Relaxed structures: I4/mmm SrGa4(103) on Fm-3m Cu(111)

1 cell of SrGa4(103) on 7 of Cu(111), with [010] along [1-21]; the film is strained by +4.1% and −0.8% in the plane and −0.6% along its normal. The learned potential PET-MAD placed the film on the substrate, for up to three pairs of terminations. DFT then relaxed up to 6 Å on each side of the interface, with the rest of the substrate held and the rest of the film rigid, and the same atoms of each slab alone.

The interface (42 Cu, 20 Ga and 5 Sr atoms), relaxed in r2SCAN+rVV10:
67
Lattice="0 4.3716 0 -8.8338 -2.1858 0 0 0 38.4" pbc="T T F"
Cu -7.571 -1.462 7.154
Cu -6.309 0.724 7.154
Cu -3.785 0.724 7.154
Cu -1.261 0.724 7.154
Cu -5.047 2.909 7.154
Cu -2.523 2.909 7.154
Cu 0.001 2.909 7.154
Cu -6.31 -0.734 9.181
Cu -3.786 -0.734 9.181
Cu -7.572 1.452 9.181
Cu -5.048 1.452 9.181
Cu -2.524 1.452 9.181
Cu 0 1.452 9.181
Cu -1.262 3.638 9.181
Cu -8.829 -2.184 11.214
Cu -7.567 0.002 11.214
Cu -5.043 0.002 11.214
Cu -2.519 0.002 11.214
Cu -6.305 2.188 11.214
Cu -3.781 2.188 11.214
Cu -1.257 2.188 11.214
Cu -7.567 -1.447 13.276
Cu -8.821 0.738 13.273
Cu -6.304 0.736 13.261
Cu -1.24 0.738 13.268
Cu -3.771 0.754 13.25
Cu -5.048 2.927 13.251
Cu -2.516 2.931 13.259
Cu -6.302 -0.713 15.315
Cu -3.797 -0.68 15.256
Cu -7.558 1.471 15.326
Cu -5.056 1.458 15.284
Cu -2.473 1.471 15.289
Cu -1.255 3.638 15.322
Cu -8.824 -0.701 15.357
Cu -3.771 2.226 17.171
Cu -8.825 -2.167 17.332
Cu -2.567 0.014 17.32
Cu -7.542 0.025 17.393
Cu -5.024 0.021 17.445
Cu -6.239 2.238 17.36
Cu -1.279 2.165 17.529
Ga -7.484 1.631 19.351
Ga -1.408 3.879 19.374
Ga -6.201 -0.556 19.745
Sr -3.781 1.693 19.957
Ga -0.202 1.67 20.235
Ga -2.234 -0.469 21.88
Ga -4.963 -0.514 22.092
Sr -7.499 1.699 22.531
Ga -1.217 1.717 22.79
Ga -3.964 1.68 23.177
Ga -5.88 -0.485 24.575
Ga -8.571 -0.495 24.864
Sr -2.313 -0.485 25.249
Ga -4.887 1.704 25.629
Ga -7.577 1.697 25.918
Ga -0.687 1.7 27.324
Ga -3.325 1.695 27.589
Sr -5.918 -0.487 27.919
Ga -8.537 1.702 28.405
Ga -2.455 -0.488 28.723
Ga -4.274 1.7 30.054
Ga -6.928 1.699 30.447
Sr -0.747 1.699 30.767
Ga -5.836 -0.487 31.267
Ga -3.259 -0.484 31.357

The strained slab of I4/mmm SrGa4(103) alone (20 Ga and 5 Sr atoms), relaxed in r2SCAN+rVV10:
25
Lattice="0 4.3716 0 -8.8338 -2.1858 0 0 0 25.6" pbc="T T F"
Ga -1.444 3.868 6.641
Ga -7.662 1.715 6.788
Sr -3.909 1.71 7.232
Ga -6.537 -0.472 7.581
Ga -0.363 1.699 7.951
Ga -2.162 -0.452 9.277
Ga -4.929 -0.474 9.589
Sr -7.53 1.722 10.131
Ga -1.319 1.748 10.452
Ga -3.975 1.717 10.674
Ga -5.891 -0.465 12.134
Ga -8.581 -0.475 12.423
Sr -2.323 -0.465 12.808
Ga -4.898 1.725 13.188
Ga -7.587 1.718 13.478
Ga -0.697 1.721 14.883
Ga -3.335 1.716 15.148
Sr -5.929 -0.466 15.478
Ga -8.547 1.722 15.964
Ga -2.466 -0.467 16.282
Ga -4.284 1.72 17.613
Ga -6.939 1.719 18.007
Sr -0.757 1.719 18.326
Ga -5.846 -0.466 18.827
Ga -3.269 -0.463 18.916
